Relaxed structures: Fddd TiSi2(010) on P-3m1 La2O2Se(0001)

3 cells of TiSi2(010) on 4 of La2O2Se(0001), with [301] along [11-20]; the film is strained by −1.5% and −4.2% in the plane and +1.0% along its normal. The learned potential PET-MAD placed the film on the substrate, for up to three pairs of terminations. DFT then relaxed up to 6 Å on each side of the interface, with the rest of the substrate held and the rest of the film rigid, and the same atoms of each slab alone.

The interface (24 La, 24 O, 12 Se, 36 Si and 18 Ti atoms), relaxed in r2SCAN+rVV10:
114
Lattice="8.148 0 0 -4.074 7.0564 0 0 0 46.08" pbc="T T F"
O -0.002 2.351 6.632
O 4.072 2.351 6.632
O -2.039 5.879 6.632
O 2.035 5.879 6.632
La 2.034 1.176 7.177
La 6.108 1.176 7.177
La -0.003 4.704 7.177
La 4.071 4.704 7.177
Se -0.001 0.003 9.257
Se 4.073 0.003 9.257
Se -2.038 3.531 9.257
Se 2.036 3.531 9.257
La 0 2.352 11.33
La 4.074 2.352 11.33
La -2.037 5.88 11.33
La 2.037 5.88 11.33
O 2.037 1.176 11.961
O 6.111 1.176 11.961
O 0 4.704 11.961
O 4.074 4.704 11.961
O 0 2.352 13.73
O 4.074 2.352 13.73
O -2.037 5.88 13.73
O 2.037 5.88 13.73
La 2.037 1.176 14.361
La 6.111 1.176 14.361
La 0 4.704 14.361
La 4.074 4.704 14.361
Se 0 0 16.422
Se 4.074 0 16.422
Se -2.037 3.528 16.422
Se 2.037 3.528 16.422
La 0 2.352 18.483
La 4.074 2.352 18.483
La -2.037 5.88 18.483
La 2.037 5.88 18.483
O 2.037 1.176 19.113
O 6.111 1.176 19.113
O 0 4.704 19.113
O 4.074 4.704 19.113
O 0 2.352 20.883
O 4.074 2.352 20.883
O -2.037 5.88 20.883
O 2.037 5.88 20.883
La 2.031 1.175 21.513
La 6.121 1.175 21.516
La -0.002 4.704 21.504
La 4.078 4.714 21.523
Se 4.098 0.003 23.636
Se 0.006 0.092 23.561
Se -1.962 3.475 23.559
Se 1.965 3.507 23.552
La 4.034 2.475 25.492
La 2.191 5.774 25.567
O 4.146 4.723 25.709
La -2.01 5.805 25.651
La 0.056 2.477 25.804
O 1.409 0.806 26.501
O 0.073 4.808 26.486
O 5.957 2.386 27.035
Si 3.419 0.491 28.011
Si 6.642 1.021 27.966
Si 2.743 3.838 28.084
Ti 0.852 0.437 28.421
Ti 0.607 5.104 28.359
Ti 4.856 2.671 28.709
Si 4.973 5.104 29.082
Si 0.677 2.766 29.225
Si 4.998 0.283 29.656
Si 2.971 6.215 29.797
Si 2.675 1.629 29.951
Si -1.272 3.935 29.98
Ti -1.241 6.286 30.646
Ti 6.885 1.553 30.652
Ti 2.842 3.923 30.696
Si 0.784 0.381 31.368
Si 4.869 2.74 31.42
Si 0.794 5.093 31.36
Si 0.781 2.741 31.974
Si 4.892 5.1 31.994
Si 4.865 0.393 32.095
Ti 2.82 1.575 32.688
Ti -1.236 3.929 32.685
Ti 2.85 6.271 32.678
Si 6.91 1.57 33.45
Si 2.836 3.922 33.45
Si -1.238 6.274 33.45
Si 0.799 0.394 34.086
Si 4.873 2.746 34.086
Si 0.799 5.098 34.086
Ti 4.872 0.394 34.801
Ti 0.798 2.747 34.801
Ti 4.872 5.099 34.801
Si 2.837 1.57 35.493
Si -1.237 3.922 35.493
Si 2.837 6.274 35.493
Si 6.903 1.567 36.109
Si 2.829 3.919 36.109
Si -1.245 6.271 36.109
Ti 0.796 0.401 36.869
Ti 4.87 2.753 36.869
Ti 0.796 5.105 36.869
Si 4.873 0.403 37.658
Si 0.799 2.755 37.658
Si 4.873 5.107 37.658
Si 2.771 1.575 37.992
Si -1.303 3.927 37.992
Si 2.771 6.28 37.992
Ti 6.96 1.57 38.928
Ti 2.885 3.922 38.928
Ti -1.189 6.274 38.928
Si 4.472 1.913 39.553
Si 0.398 4.265 39.553
Si -3.676 6.617 39.553

The strained slab of Fddd TiSi2(010) alone (36 Si and 18 Ti atoms), relaxed in r2SCAN+rVV10:
54
Lattice="8.148 0 0 -4.074 7.0564 0 0 0 25.6" pbc="T T F"
Si 6.58 0.778 6.973
Si 2.506 3.13 6.973
Si -1.568 5.482 6.973
Ti 0.907 0.44 7.594
Ti 4.981 2.792 7.594
Ti 0.907 5.144 7.594
Si 4.856 0.444 8.52
Si 0.782 2.796 8.52
Si 4.856 5.149 8.52
Si 2.901 1.641 8.891
Si -1.173 3.993 8.891
Si 2.901 6.345 8.891
Ti 6.958 1.641 9.673
Ti 2.884 3.993 9.673
Ti -1.19 6.345 9.673
Si 0.842 0.446 10.408
Si 4.916 2.798 10.408
Si 0.842 5.15 10.408
Si 4.921 0.444 11.067
Si 0.847 2.796 11.067
Si 4.921 5.148 11.067
Ti 2.885 1.623 11.721
Ti -1.189 3.975 11.721
Ti 2.885 6.327 11.721
Si 6.955 1.619 12.483
Si 2.881 3.972 12.483
Si -1.193 6.324 12.483
Si 0.844 0.443 13.118
Si 4.918 2.795 13.118
Si 0.844 5.147 13.118
Ti 4.917 0.444 13.834
Ti 0.843 2.796 13.834
Ti 4.917 5.148 13.834
Si 2.882 1.619 14.526
Si -1.192 3.972 14.526
Si 2.882 6.324 14.526
Si 6.948 1.617 15.142
Si 2.874 3.969 15.142
Si -1.2 6.321 15.142
Ti 0.841 0.451 15.902
Ti 4.915 2.803 15.902
Ti 0.841 5.155 15.902
Si 4.918 0.453 16.69
Si 0.844 2.805 16.69
Si 4.918 5.157 16.69
Si 2.816 1.625 17.025
Si -1.258 3.977 17.025
Si 2.816 6.329 17.025
Ti 7.005 1.62 17.961
Ti 2.931 3.972 17.961
Ti -1.143 6.324 17.961
Si 4.517 1.962 18.585
Si 0.443 4.314 18.585
Si -3.631 6.666 18.585
